Relaxed structures: amorphous SiO2/HfO2 with an oxide layer of 50% Be and 50% Nd

Each slab has the added oxide between SiO2 below and HfO2 above. Learned potentials melted, quenched and relaxed it. DFT then relaxed only its middle, for up to 12 steps.

A slab (Be4Hf24Nd4O106Si24), relaxed in r2SCAN:
162
Lattice="10.5 0 0 0 10.5 0 0 0 28" pbc="T T F"
O 5.556 5.339 5.144
O 2.915 6.08 5.171
O 3.831 10.454 5.184
O 4.749 7.971 5.265
O 6.627 9.704 5.288
O 1.243 9.675 5.419
Si 4.431 6.442 5.65
O 7.293 3.114 5.697
O 9.223 9.119 5.686
Si 5.069 9.499 5.723
O 1.045 4.351 5.805
O 0.517 7.113 5.803
Si 2.395 0.167 5.982
O 1.891 1.73 6.037
O 9.864 2.401 6.108
Si 6.113 4.17 6.143
Si 1.555 5.878 6.061
Si 0.204 8.68 6.195
Si 7.862 9.688 6.364
Si 0.844 2.901 6.541
O 4.822 3.277 6.615
Si 8.362 2.306 6.674
O 8.015 0.734 6.853
O 4.457 6.346 7.264
O 5.171 9.845 7.323
O 6.718 4.893 7.482
O 2.683 10.059 7.469
O 1.917 5.953 7.642
O 7.599 8.615 7.579
O 0.293 8.938 7.802
O 8.348 3.036 8.145
Si 4.509 2.993 8.195
O 0.941 3.118 8.155
Si 3.371 5.82 8.327
Si 4.021 10.445 8.304
O 3.85 1.557 8.394
Si 7.117 3.914 8.725
O 3.652 4.265 8.744
O 5.931 2.84 8.929
Si 7.875 8.607 9.191
Si 0.312 8.525 9.352
O 3.551 6.839 9.544
O 7.901 7.049 9.496
Si 0.175 2.803 9.638
O 0.129 6.98 9.737
O 9.355 9.286 9.707
O 4.355 10.139 9.841
O 9.73 1.5 9.877
O 9.994 4.281 10.027
O 7.122 4.721 10.108
O 1.524 9.241 10.138
O 6.953 9.406 10.238
O 1.873 5.167 10.411
Be 9.291 0.252 10.582
Si 0.342 5.577 10.572
O 1.377 2.527 10.69
Si 7.149 6.241 10.682
O 5.709 6.969 10.88
O 4.237 2.255 10.987
Si 4.433 0.671 11.14
Si 4.114 6.84 11.052
Hf 2.828 3.645 11.28
Si 2.209 9.297 11.638
O 3.258 8.012 11.814
O 5.86 0.445 11.911
O 4.022 5.429 11.883
Si 7.04 9.783 11.86
O 3.117 0.117 11.951
O 7.986 6.326 12.011
O 8.654 10.248 12.002
O 0.095 5.84 12.152
O 0.996 9.274 12.67
O 6.57 8.693 12.949
Be 9.948 9.487 13.125
O 2.581 3.781 13.259
Be 7.693 5.711 13.331
Si 10.129 6.441 13.575
O 9.68 7.978 13.658
Hf 4.479 4.854 13.843
O 6.439 5.027 13.764
O 5.088 2.84 14.067
O 8.922 5.543 14.314
O 10.133 10.334 14.489
O 0.869 6.321 14.642
O 4.444 6.785 14.643
Hf 5.416 8.699 14.612
O 3.656 9.714 14.637
O 0.121 2.415 14.805
Nd 1.475 8.658 14.943
Hf 4.537 1.154 14.959
O 6.097 10.483 15.029
Hf 1.697 3.574 15.086
Nd 7.272 3.432 15.281
Si 9.871 1.108 15.44
O 3.495 4.637 15.65
O 8.358 1.503 15.831
O 2.871 2.128 15.89
O 5.834 7.972 16.512
O 5.535 1.968 16.551
O 0.84 4.472 16.665
O 5.773 4.817 16.713
Nd 9.74 6.141 16.709
Hf 4.335 6.444 16.749
O 0.064 0.667 16.88
O 2.728 7.603 16.908
O 0.151 8.45 16.92
O 8.282 4.184 17.229
Hf 4.244 3.351 17.318
Be 9.839 9.721 17.582
O 8.278 9.597 17.791
Nd 7.104 1.117 18.092
O 3.406 5.139 18.085
O 2.598 10.083 18.111
O 8.07 6.669 18.219
Hf 6.794 8.304 18.328
Hf 1.435 1.149 18.401
Hf 6.917 4.981 18.416
Hf 1.597 8.371 18.387
O 2.781 2.693 18.485
Hf 1.563 4.501 18.524
O 5.698 3.188 18.839
O 0.617 6.381 18.78
O 5.517 6.581 18.772
O 5.763 9.944 18.869
O 0.296 2.916 18.952
O 0.201 9.923 18.968
O 1.553 1.221 20.54
O 6.803 1.221 20.538
O 1.554 4.722 20.542
O 6.804 4.723 20.54
O 1.557 8.216 20.545
O 6.805 8.219 20.541
O 4.277 1.229 20.734
O 9.526 1.22 20.732
O 4.275 4.732 20.736
O 9.527 4.724 20.736
O 4.277 8.227 20.736
O 9.528 8.221 20.735
Hf 0.141 2.973 21.023
Hf 5.391 2.98 21.022
Hf 0.145 6.473 21.028
Hf 5.394 6.478 21.024
Hf 0.142 9.972 21.023
Hf 5.392 9.977 21.022
Hf 2.806 1.228 22.124
Hf 8.054 1.221 22.123
Hf 2.806 4.728 22.128
Hf 8.057 4.722 22.125
Hf 2.809 8.226 22.129
Hf 8.057 8.221 22.125
O 1.51 2.978 22.498
O 3.953 2.979 22.548
O 6.76 2.976 22.496
O 9.201 2.97 22.546
O 1.515 6.472 22.503
O 6.764 6.473 22.498
O 1.511 9.977 22.498
O 3.952 9.979 22.547
O 6.759 9.976 22.497
O 9.201 9.971 22.547
O 3.958 6.48 22.555
O 9.206 6.473 22.553

A slab (Be4Hf24Nd4O106Si24), relaxed in r2SCAN:
162
Lattice="10.5 0 0 0 10.5 0 0 0 28" pbc="T T F"
O 7.792 6.409 5.031
O 9.318 0.576 5.144
O 5.131 6.697 5.139
O 4.4 3.028 5.221
O 6.5 4.325 5.184
O 0.735 9.336 5.168
O 9.634 3.344 5.315
O 1.735 3.892 5.406
O 2.828 7.731 5.428
O 7.236 1.981 5.47
O 10.344 5.91 5.522
Si 6.416 5.857 5.605
Si 8.843 1.992 5.805
Si 5.953 2.95 5.786
O 9.013 8.357 5.784
Si 0.259 4.372 5.925
Si 9.833 9.723 5.881
Si 9.035 6.769 5.986
Si 2.049 9.017 6.026
Si 3.193 3.701 6.134
O 2.794 10.474 6.133
Si 3.943 6.858 6.241
O 3.531 5.275 6.615
O 6.294 5.914 7.235
O 3.059 2.506 7.256
O 9.304 1.963 7.374
O 5.747 2.725 7.375
Si 2.815 0.906 7.486
O 4.352 7.884 7.478
O 1.593 8.544 7.508
O 9.842 10.011 7.481
O 0.318 4.396 7.553
O 8.743 6.346 7.559
Si 10.226 0.905 8.208
O 1.346 0.961 8.177
Si 7.461 5.685 8.337
O 3.918 0.04 8.371
O 7.516 4.09 8.654
Si 4.277 8.967 8.71
Si 6.342 2.99 8.845
O 1.482 6.328 8.94
Si 0.48 5.051 9.024
Si 1.62 7.939 9.001
O 5.734 9.01 9.418
O 7.008 1.7 9.58
O 3.056 8.386 9.645
O 6.843 6.353 9.67
O 9.883 0.953 9.765
O 5.165 3.56 9.809
O 9.628 5.606 9.837
O 0.366 8.557 9.802
O 1.028 3.872 9.972
O 8.28 8.828 10.522
Si 6.66 9.043 10.748
Si 9.831 8.662 11.026
Si 7.134 1.455 11.195
Si 6.515 6.248 11.242
Si 10.068 1.04 11.369
Si 5.125 3.546 11.45
Si 9.424 5.773 11.459
O 6.475 10.485 11.462
Si 0.949 3.723 11.604
O 6.144 7.775 11.664
O 0.693 2.103 11.841
O 5.414 5.183 11.837
O 8.602 1.488 11.858
O 6.492 2.747 11.917
O 9.984 7.267 11.887
O 10.285 9.984 11.896
O 7.884 5.78 11.969
O 10.072 4.479 12.134
O 3.985 2.749 12.16
O 2.104 4.568 12.244
Be 2.444 5.278 13.519
O 1.538 6.249 14.333
Nd 3.752 2.236 14.372
O 3.643 4.786 14.384
Be 7.527 8.97 14.401
Be 10.175 9.946 14.351
O 9.742 0.93 14.472
O 9.119 8.709 14.495
O 6.985 10.475 14.501
Nd 5.665 5.774 14.681
O 6.421 7.888 14.681
O 1.065 9.242 14.739
Be 0.055 2.286 14.84
O 1.554 2.659 14.799
O 6.056 3.269 15.106
Hf 0.169 7.391 15.098
Hf 7.891 1.674 15.199
O 9.297 3.21 15.269
O 3.704 0.174 15.585
Nd 2.097 4.516 16.245
O 10.4 5.782 16.439
Nd 5.683 9.437 16.391
Hf 2.197 9.753 16.464
O 7.965 0.381 16.793
O 0.367 0.301 16.947
O 3.954 2.818 16.876
O 3.607 8.282 16.851
O 4.618 5.565 16.953
O 0.507 8.176 16.976
O 7.534 2.75 17.061
Hf 5.727 3.833 17.106
O 7.259 5.342 17.079
O 7.768 8.258 17.071
Hf 9.194 4.125 17.237
O 0.473 3.184 17.299
Hf 9.353 9.523 17.499
O 2.47 0.343 18.2
O 2.178 5.675 18.243
O 5.663 0.479 18.255
Hf 3.778 6.987 18.399
Hf 0.579 1.634 18.528
Hf 3.926 1.623 18.55
Hf 0.506 6.741 18.532
Hf 7.615 6.866 18.456
Hf 7.52 1.407 18.601
O 9.288 5.579 18.727
O 5.716 7.662 18.848
O 9.23 0.295 18.999
O 9.161 2.831 18.98
O 5.737 2.986 18.974
O 9.316 8.1 19.028
O 2.262 2.728 19.106
O 2.158 8.055 19.073
O 0.48 1.645 20.665
O 3.977 1.646 20.665
O 7.478 1.647 20.666
O 0.479 6.897 20.657
O 3.98 6.898 20.657
O 7.481 6.898 20.658
O 0.48 4.172 20.855
O 3.976 4.172 20.852
O 7.478 4.174 20.854
O 0.479 9.424 20.854
O 3.984 9.425 20.853
O 7.483 9.427 20.851
Hf 2.228 3.055 21.147
Hf 5.727 3.058 21.144
Hf 9.228 3.057 21.146
Hf 2.232 8.309 21.137
Hf 5.733 8.309 21.138
Hf 9.23 8.309 21.14
Hf 0.48 0.392 22.248
Hf 3.982 0.393 22.247
Hf 7.481 0.393 22.248
Hf 0.481 5.645 22.242
Hf 3.979 5.645 22.24
Hf 7.479 5.646 22.242
O 2.227 1.685 22.623
O 5.725 1.69 22.62
O 9.231 1.688 22.62
O 2.228 6.938 22.61
O 5.73 6.941 22.612
O 9.232 6.939 22.614
O 2.23 4.495 22.672
O 5.727 4.5 22.666
O 9.228 4.498 22.669
O 2.232 9.743 22.667
O 5.734 9.746 22.669
O 9.228 9.744 22.672

A slab (Be4Hf24Nd4O106Si24), relaxed in r2SCAN:
162
Lattice="10.5 0 0 0 10.5 0 0 0 29" pbc="T T F"
O 3.676 7.601 5.477
O 3.082 10.198 5.611
O 5.307 5.463 5.692
O 2.122 2.226 5.773
O 2.661 4.949 5.767
O 0.123 4.007 5.969
O 5.762 9.239 5.984
Si 3.829 6.07 6.074
O 0.396 0.261 6.202
O 7.866 4.524 6.226
O 7.292 7.121 6.217
Si 4.127 9.036 6.156
Si 1.979 0.696 6.349
O 8.884 2.026 6.327
Si 1.704 3.715 6.33
O 8.358 9.813 6.281
Si 6.698 5.622 6.573
Si 7.172 8.71 6.65
Si 9.169 3.607 6.651
Si 9.377 0.523 6.779
O 3.804 6.419 7.657
O 4.008 9.13 7.773
O 2.336 0.606 7.944
O 1.901 3.538 7.933
O 6.119 5.39 8.125
O 9.402 3.874 8.236
O 7.287 8.563 8.284
O 9.405 0.626 8.406
O 8.967 6.445 8.52
Si 4.685 5.792 8.848
Si 3.455 10.267 8.768
Si 9.754 5.168 9.141
O 9.757 8.698 9.126
O 0.86 5.498 9.193
Si 8.414 7.812 9.194
O 4.608 0.813 9.291
Si 2.051 4.354 9.317
O 3.637 4.708 9.437
Si 9.617 10.191 9.703
O 2.685 9.66 10.037
O 5.004 6.839 10.057
O 8.28 10.425 10.534
O 9.276 4.707 10.627
O 1.737 3.507 10.666
O 7.918 7.789 10.726
Si 4.991 1.258 10.805
O 6.511 1.747 10.842
O 0.284 10.238 10.819
O 4.082 2.51 11.346
Si 1.804 10.198 11.279
Si 7.833 1.094 11.549
O 9.105 2.173 11.587
Si 5.077 6.632 11.669
O 4.72 10.423 11.677
Si 2.527 2.712 11.848
O 1.948 1.188 11.902
Si 8.897 3.76 11.88
O 4.415 5.226 12.061
O 6.606 6.338 12.198
O 7.367 3.838 12.284
Si 7.966 7.266 12.253
O 9.48 6.669 12.406
O 4.595 7.939 12.519
O 2.383 9.326 12.53
Si 4.019 9.436 12.739
O 7.48 0.426 12.93
Hf 5.666 4.135 13.193
O 2.239 3.199 13.345
O 9.722 4.28 13.263
Si 10.202 5.873 13.621
O 7.79 7.978 13.706
O 5.248 2.281 13.775
O 1.241 6.048 13.918
O 4.302 10.171 14.161
Nd 0.792 1.306 14.71
O 4.518 4.888 14.669
O 7.154 5.181 14.663
Si 4.737 1.138 14.785
O 9 1.878 14.85
Be 7.971 6.78 14.861
Nd 8.063 10.191 14.877
O 10.335 9.782 15.035
O 9.45 6.223 15.052
Nd 2.336 4.594 15.224
Hf 8.739 3.75 15.464
O 3.436 1.731 15.587
O 5.957 0.78 15.815
O 0.314 3.377 15.775
Hf 5.586 6.058 15.813
O 4.085 7.292 16.085
O 7.22 7.405 16.152
O 7.245 3.065 16.645
Nd 0.208 8.164 16.654
Be 6.398 1.828 16.821
Be 2.953 1.555 17.023
O 1.396 1.314 17.111
O 5.324 4.895 17.281
O 9.264 4.455 17.407
O 2.063 9.308 17.446
O 8.8 9.662 17.425
O 2.123 3.925 17.626
O 1.837 6.685 17.711
Hf 3.532 8.001 17.823
Hf 0.304 2.958 17.898
O 5.502 8.974 17.86
Hf 7.466 8.188 18.021
O 3.687 1.072 18.31
O 8.93 2.028 18.306
Be 7.537 2.773 18.27
O 9.299 7.175 18.253
O 6.406 1.57 18.366
Hf 1.923 0.131 19.018
Hf 5.337 0.06 19.085
Hf 2.26 5.259 19.07
Hf 8.889 5.439 19.073
O 7.028 6.547 19.128
Hf 9.207 0.244 19.154
Hf 5.486 5.147 19.182
O 3.971 6.555 19.169
O 0.497 1.51 19.44
O 7.304 3.976 19.455
O 0.282 4.432 19.533
O 0.249 9.44 19.538
O 3.631 9.382 19.63
O 7.347 9.611 19.606
O 3.837 4.047 19.681
O 5.527 0.082 21.248
O 9.018 0.081 21.25
O 2.027 0.08 21.253
O 2.029 5.331 21.258
O 5.531 5.334 21.259
O 9.02 5.332 21.261
O 2.031 2.802 21.446
O 9.026 2.806 21.449
O 2.03 8.052 21.449
O 9.029 8.052 21.449
O 5.528 2.805 21.452
O 5.533 8.052 21.452
Hf 0.279 3.919 21.738
Hf 3.78 3.919 21.74
Hf 7.277 3.922 21.743
Hf 0.279 9.167 21.735
Hf 3.782 9.166 21.733
Hf 7.279 9.168 21.733
Hf 2.029 1.33 22.836
Hf 5.527 1.328 22.836
Hf 9.025 1.331 22.835
Hf 2.03 6.582 22.841
Hf 5.531 6.581 22.846
Hf 9.028 6.582 22.845
O 0.271 0.035 23.206
O 3.781 0.032 23.206
O 7.274 0.035 23.207
O 0.28 5.285 23.213
O 3.779 5.284 23.215
O 7.276 5.285 23.223
O 0.28 2.475 23.259
O 3.776 2.474 23.265
O 7.277 2.477 23.265
O 0.28 7.728 23.264
O 3.78 7.727 23.263
O 7.282 7.73 23.268

A slab (Be4Hf24Nd4O106Si24), relaxed in r2SCAN:
162
Lattice="10.5 0 0 0 10.5 0 0 0 29" pbc="T T F"
O 2.317 4.683 5.414
O 4.77 3.497 5.607
O 10.159 4.002 5.576
O 4.715 6.122 5.685
O 7.372 3.883 5.966
Si 3.841 4.795 6.006
O 1.594 2.268 6.188
Si 1.159 3.825 6.203
O 6.919 7.622 6.218
O 6.469 1.469 6.44
Si 6.066 3.047 6.491
Si 8.874 3.632 6.528
O 2.811 0.039 6.56
O 8.157 9.908 6.561
Si 5.41 7.195 6.695
O 8.982 2.022 6.822
O 4.389 8.449 6.763
O 9.612 7.793 6.975
Si 7.846 0.887 7.117
Si 8.081 8.376 7.102
Si 2.26 1.358 7.337
Si 3.17 9.232 7.454
O 3.602 4.779 7.606
O 1.856 8.238 7.62
O 1.033 4.197 7.789
O 8.996 4.578 7.851
O 3.384 2.216 8.149
O 5.712 3.369 8.062
Si 0.318 7.854 8.096
O 5.585 6.609 8.21
O 1.217 0.791 8.439
Si 4.162 3.597 8.548
O 7.768 0.681 8.703
Si 10.361 4.846 8.703
O 7.567 8.204 8.662
O 3.718 9.927 8.83
O 0.245 6.421 8.869
O 10.392 9.069 9.072
Si 6.62 7.104 9.356
Si 0.475 10.497 9.607
O 4.063 3.864 10.132
O 10.307 4.208 10.175
Si 8.2 0.675 10.264
O 9.831 0.901 10.261
O 7.475 6.181 10.323
O 5.814 8.105 10.377
Si 3.213 9.848 10.41
O 1.646 10.16 10.656
O 7.476 2.026 10.824
O 3.354 8.344 11.03
O 7.929 9.893 11.164
O 3.992 0.39 11.386
O 4.623 6.061 11.438
Si 4.545 4.475 11.546
Si 4.733 7.66 11.484
Si 9.967 4.61 11.694
Nd 8.029 7.818 11.926
Si 7.327 2.968 12.097
O 5.919 3.806 12.074
O 9.967 6.167 12.077
O 8.58 3.982 12.218
O 0.695 3.965 12.633
O 3.374 4.298 12.677
O 5.394 8.13 12.858
Si 3.614 0.692 12.953
O 2.49 1.914 13.01
Si 2.119 3.444 13.187
O 7.413 2.092 13.454
O 5.008 1.097 13.668
O 2.913 10.012 13.743
O 9.435 8.23 13.815
Nd 0.346 6.498 14.218
Be 5.721 7.865 14.28
Si 6.454 1.192 14.393
O 7.157 7.196 14.464
O 7.139 10.225 14.689
O 1.864 3.87 14.817
O 2.267 7.307 14.902
Hf 8.263 8.735 15.328
O 4.953 7.772 15.608
Nd 2.129 9.464 15.682
O 6.278 1.988 15.777
Be 0.433 3.633 15.82
Be 3.48 6.928 15.83
O 3.917 5.319 15.902
O 10.218 5.012 15.983
Si 2.966 4.027 16.094
Nd 6.355 5.71 16.127
O 3.706 2.636 16.23
O 10.116 8.839 16.225
O 0.098 2.255 16.312
O 7.4 7.997 17.114
O 3.755 10.389 17.239
O 1.877 4.129 17.339
O 3.266 7.684 17.266
Hf 5.127 1.819 17.381
Hf 5.087 8.675 17.62
O 6.139 10.487 17.671
O 8.067 5.265 17.818
O 1.027 6.966 17.76
O 1.151 10.455 17.752
O 5.788 3.796 17.887
Hf 10.223 5.392 18.001
Hf 10.208 1.626 18.076
O 8.161 1.807 18.058
O 5.553 6.597 18.072
Hf 10.415 8.693 18.191
O 9.705 3.573 18.817
Be 5.228 5.14 18.757
O 9.293 10.237 18.822
O 9.36 7.115 18.947
O 3.665 1.926 18.987
Hf 7.615 3.534 19.044
Hf 2.693 0.042 19.078
Hf 7.389 6.977 19.076
Hf 2.592 7.051 19.097
Hf 7.394 0.183 19.183
O 3.735 5.201 19.228
Hf 2.504 3.59 19.273
O 3.863 8.822 19.346
O 1.166 1.858 19.602
O 6.576 8.779 19.608
O 6.396 1.872 19.727
O 1.173 5.266 19.668
O 1.326 8.764 19.682
O 6.49 5.225 19.806
O 7.674 0.046 21.338
O 2.423 0.053 21.33
O 2.421 3.554 21.334
O 7.672 3.551 21.337
O 2.417 7.062 21.332
O 7.668 7.051 21.336
O 5.148 0.052 21.531
O 10.397 0.054 21.525
O 5.148 3.553 21.531
O 10.396 3.555 21.526
O 5.143 7.053 21.528
O 10.392 7.055 21.526
Hf 1.013 1.804 21.815
Hf 6.263 1.802 21.824
Hf 1.01 5.306 21.817
Hf 6.26 5.305 21.822
Hf 1.012 8.804 21.814
Hf 6.262 8.802 21.821
Hf 8.931 0.05 22.917
Hf 3.676 0.051 22.916
Hf 3.676 3.552 22.918
Hf 8.928 3.551 22.919
Hf 3.673 7.054 22.916
Hf 8.926 7.053 22.918
O 2.385 1.805 23.287
O 4.825 1.802 23.344
O 7.637 1.804 23.293
O 10.077 1.801 23.339
O 2.381 5.308 23.288
O 4.822 5.303 23.344
O 7.634 5.305 23.292
O 10.075 5.303 23.341
O 2.384 8.809 23.288
O 4.824 8.801 23.344
O 7.634 8.802 23.294
O 10.077 8.803 23.341

A slab (Be4Hf24Nd4O106Si24), relaxed in r2SCAN:
162
Lattice="10.5 0 0 0 10.5 0 0 0 29" pbc="T T F"
O 1.498 8.148 5.436
O 9.318 9.075 5.537
O 4.139 8.991 5.565
O 6.758 9.815 5.805
O 3.448 6.298 5.855
Si 2.994 7.885 6.039
Si 0.307 8.926 6.227
O 0.81 10.486 6.33
Si 5.265 9.789 6.491
Si 8.231 9.89 6.464
O 5.073 0.924 6.666
O 8.931 0.849 6.855
O 4.364 3.748 6.896
O 0.397 2.699 7.108
Si 3.603 5.219 7.116
Si 0.012 1.104 7.218
Si 4.455 2.186 7.503
O 2.082 4.79 7.547
O 2.825 8.132 7.646
O 10.45 8.149 7.645
O 2.952 1.601 7.701
O 5.263 8.869 7.869
O 8.076 9.159 7.897
Si 1.056 3.74 8.216
O 4.382 6.175 8.224
O 8.307 6.559 8.316
Si 4.171 7.804 8.505
Si 9.045 8.014 8.475
O 0.596 0.721 8.716
O 5.297 2.321 8.902
Si 2.056 1.378 9.034
O 6.665 4.502 9.017
O 10.365 4.466 9.023
O 1.818 2.932 9.43
Si 7.496 5.799 9.5
Si 6.321 3.116 9.888
O 9.48 8.289 10.006
O 6.675 7.063 10.138
O 3.986 8.102 10.077
O 2.539 0.457 10.244
O 7.284 1.902 10.401
Si 10.04 4.816 10.618
O 8.45 5.155 10.629
O 7.113 9.705 10.892
O 9.437 0.594 11.054
O 0.131 6.263 11.168
Si 7.854 0.628 11.305
O 5.812 3.785 11.293
Si 7.01 8.138 11.324
O 3.815 2.317 11.424
Si 9.814 7.641 11.45
Si 3.197 0.844 11.648
O 10.398 3.642 11.623
Si 4.226 8.448 11.623
O 4.129 10.046 11.939
O 8.313 7.612 12.138
O 5.659 8.019 12.232
Si 4.636 3.409 12.319
O 3.106 7.6 12.511
O 0.179 8.566 12.483
Nd 10.383 1.717 12.626
O 3.979 4.877 12.68
O 7.732 0.856 12.936
O 2.257 1.037 12.962
Si 3.142 6.066 13.386
O 4.923 2.595 13.693
O 1.741 5.619 13.928
Be 3.137 8.304 14.103
Si 0.124 8.613 14.109
O 10.17 10.18 14.541
O 3.938 6.904 14.578
Hf 3.619 1.169 14.692
O 9.637 7.513 14.717
O 1.615 8.401 14.727
O 3.733 9.59 14.721
Nd 7.471 0.497 15.207
O 10.129 2.119 15.185
O 7.638 2.846 15.364
O 3.162 2.824 15.6
O 1.872 0.43 15.777
Si 0.269 0.673 15.768
O 9.392 4.922 15.782
Be 2.496 9.365 15.792
O 5.29 1.065 15.907
Si 9.069 3.339 15.962
Nd 5.407 3.7 16.021
Nd 1.153 5.896 16.135
O 6.508 6.24 16.113
Hf 8.488 7.071 16.332
Hf 4.772 7.204 16.468
O 7.889 8.931 16.458
O 3.602 5.491 16.831
Be 2.598 3.218 16.945
O 2.931 8.385 16.948
O 1.208 3.761 17.128
Be 5.204 0.15 17.25
O 10.135 0.252 17.153
O 5.446 9.048 17.156
O 10.304 7.569 17.328
O 9.175 2.873 17.49
O 6.965 0.595 17.88
O 6.751 3.825 17.883
O 3.738 3.245 18.032
O 3.89 0.274 18.19
O 7.778 7.083 18.405
O 4.745 6.962 18.542
Hf 7.167 9.132 18.494
O 10.408 5.458 18.605
Hf 3.597 8.735 18.822
Hf 0.126 3.47 18.87
Hf 3.509 5.273 18.944
Hf 0.081 0.261 19.14
O 1.453 1.73 19.077
Hf 7.397 2.233 19.052
Hf 7.037 5.374 19.146
O 2.2 6.928 19.108
Hf 0.248 7.222 19.238
Hf 3.631 1.791 19.438
O 9.265 1.676 19.605
O 9.059 9.262 19.551
O 1.682 9.403 19.606
O 5.533 1.977 19.741
O 8.554 4.159 19.706
O 5.488 9.221 19.692
O 1.962 4.195 19.751
O 5.274 4.691 19.761
O 0.124 0.362 21.3
O 3.609 0.355 21.294
O 7.129 0.357 21.299
O 0.126 5.612 21.294
O 3.626 5.608 21.298
O 7.107 5.611 21.299
O 0.12 3.089 21.497
O 3.619 3.079 21.481
O 7.114 3.084 21.487
O 0.124 8.335 21.487
O 3.622 8.331 21.489
O 7.126 8.335 21.497
Hf 1.872 4.202 21.778
Hf 5.364 4.204 21.782
Hf 8.867 4.2 21.78
Hf 5.372 9.446 21.778
Hf 1.873 9.452 21.78
Hf 8.876 9.454 21.786
Hf 0.12 1.616 22.883
Hf 3.616 1.615 22.875
Hf 7.117 1.618 22.878
Hf 0.124 6.868 22.877
Hf 3.621 6.864 22.881
Hf 7.121 6.864 22.883
O 5.367 0.324 23.242
O 1.874 5.575 23.249
O 8.869 5.574 23.246
O 1.868 0.324 23.255
O 8.874 0.326 23.257
O 1.874 2.766 23.306
O 5.364 2.764 23.306
O 8.863 2.765 23.305
O 5.367 5.572 23.26
O 1.871 8.017 23.307
O 5.371 8.014 23.309
O 8.877 8.014 23.309

A slab (Be4Hf24Nd4O106Si24), relaxed in r2SCAN:
162
Lattice="10.5 0 0 0 10.5 0 0 0 29" pbc="T T F"
O 9.98 6.447 5.5
O 8.835 9.25 5.521
O 1.002 4.284 5.846
O 8.344 1.584 5.927
Si 9.176 7.733 6.138
O 8.813 4.104 6.242
O 4.013 0.08 6.302
O 3.7 4.014 6.263
Si 10.143 5.045 6.34
O 7.734 7.048 6.331
O 5.351 8.254 6.294
Si 8.335 0.041 6.45
O 2.123 1.965 6.367
O 6.27 3.27 6.512
Si 2.203 3.553 6.672
O 1.362 9.98 6.725
Si 7.845 2.907 6.763
O 6.756 10.362 6.789
O 5.545 5.747 6.882
Si 5.262 9.753 6.918
Si 2.582 0.539 6.954
Si 6.294 7.138 7.011
Si 5.084 4.227 7.08
O 10.095 8.07 7.435
O 9.394 0.018 7.705
Si 0.196 9.522 7.791
O 10.331 5.324 7.943
O 1.98 3.914 8.26
O 7.871 2.614 8.378
O 4.989 9.603 8.505
O 2.798 0.661 8.553
O 4.756 4.007 8.649
O 6.611 7.559 8.559
Si 0.583 4.335 8.989
O 10.26 2.956 9.162
O 0.914 9.46 9.239
Si 8.687 2.921 9.74
Si 2.199 10.304 9.804
Si 6.49 7.176 10.109
Si 5.018 9.701 10.103
Si 4.876 4.365 10.207
O 0.989 5.125 10.325
O 8.489 4.371 10.44
O 5.501 5.88 10.364
O 3.432 9.407 10.377
O 5.595 0.606 10.67
O 5.946 8.547 10.736
O 8.011 1.862 10.802
O 5.728 3.199 10.912
O 7.855 6.815 10.877
O 1.781 0.639 11.104
O 3.504 4.507 11.072
Si 6.452 1.808 11.355
Si 1.986 4.904 11.576
Si 8.223 5.431 11.674
Be 2.637 7.852 12.335
O 2.147 6.295 12.408
O 1.446 3.673 12.452
O 4.131 7.979 12.475
Si 1.936 0.055 12.646
O 6.982 4.999 12.652
O 9.449 5.613 12.681
O 1.583 8.954 12.69
O 6.443 1.721 12.984
O 3.463 0.21 13.264
Nd 4.887 6.03 13.27
O 0.986 1.146 13.403
Be 4.484 9.165 13.477
Si 1.004 2.735 13.733
O 6.02 9.659 13.68
Nd 0.279 6.832 14.125
Si 6.341 0.657 14.27
O 10.146 3.244 14.36
Nd 8.157 4.251 14.608
Be 3.57 0.857 14.723
O 2.361 2.913 14.716
O 3.977 8.526 14.818
O 6.126 6.544 15.018
O 9.706 8.597 14.991
O 7.704 0.559 15.103
O 4.321 4.726 15.222
O 5.044 1.042 15.264
Nd 7.482 8.519 15.294
O 1.776 5.528 15.386
Si 2.789 4.271 15.527
O 8.953 6.071 15.525
O 2.438 0.184 15.655
Si 2.969 9.114 15.864
O 1.645 8.231 16.065
Be 0.111 8.681 16.241
Hf 5.438 5.826 16.821
O 7.163 4.579 16.938
O 2.691 4.056 17.116
O 3.882 9.415 17.211
O 10.358 9.953 17.189
O 6.982 9.817 17.283
O 10.393 1.955 17.405
O 10.447 4.788 17.444
O 6.958 7.186 17.383
O 10.357 7.366 17.415
O 6.922 1.885 17.451
O 3.631 6.704 17.482
Hf 1.58 0.773 17.606
O 3.471 1.635 17.602
Hf 8.742 5.942 17.61
Hf 5.253 0.633 17.698
Hf 8.646 0.715 17.657
Hf 1.649 5.929 17.657
O 5.107 4.419 18.442
Hf 6.89 3.374 18.812
Hf 3.421 3.268 18.892
Hf 10.439 3.395 18.918
Hf 3.608 8.312 18.915
O 1.77 9.761 18.887
Hf 6.94 8.545 18.958
Hf 10.46 8.673 18.963
O 8.598 4.49 19.092
O 8.714 9.802 19.124
O 1.744 4.58 19.241
O 5.241 9.787 19.195
O 1.631 2.006 19.32
O 8.695 1.967 19.319
O 1.721 7.271 19.304
O 5.232 2.021 19.371
O 8.705 7.245 19.357
O 5.283 7.256 19.427
O 3.455 3.14 21.025
O 6.96 3.145 21.027
O 10.457 3.141 21.021
O 3.47 8.394 21.032
O 6.966 8.396 21.037
O 10.461 8.391 21.034
O 3.461 0.618 21.222
O 6.962 0.621 21.228
O 10.461 0.617 21.216
O 3.461 5.871 21.219
O 6.961 5.871 21.227
O 10.461 5.87 21.22
Hf 1.71 1.735 21.506
Hf 5.21 1.736 21.513
Hf 8.713 1.736 21.509
Hf 1.712 6.986 21.514
Hf 5.213 6.987 21.519
Hf 8.713 6.99 21.52
Hf 3.458 4.4 22.606
Hf 6.96 4.401 22.611
Hf 10.459 4.4 22.604
Hf 3.463 9.652 22.614
Hf 6.963 9.653 22.618
Hf 10.463 9.654 22.612
O 1.709 0.304 23.037
O 5.21 0.303 23.042
O 8.716 0.304 23.039
O 1.708 3.111 22.975
O 5.208 3.111 22.98
O 8.71 3.112 22.978
O 5.207 5.55 23.042
O 1.71 5.55 23.035
O 8.712 5.551 23.039
O 1.715 8.362 22.983
O 5.213 8.364 22.988
O 8.713 8.363 22.991
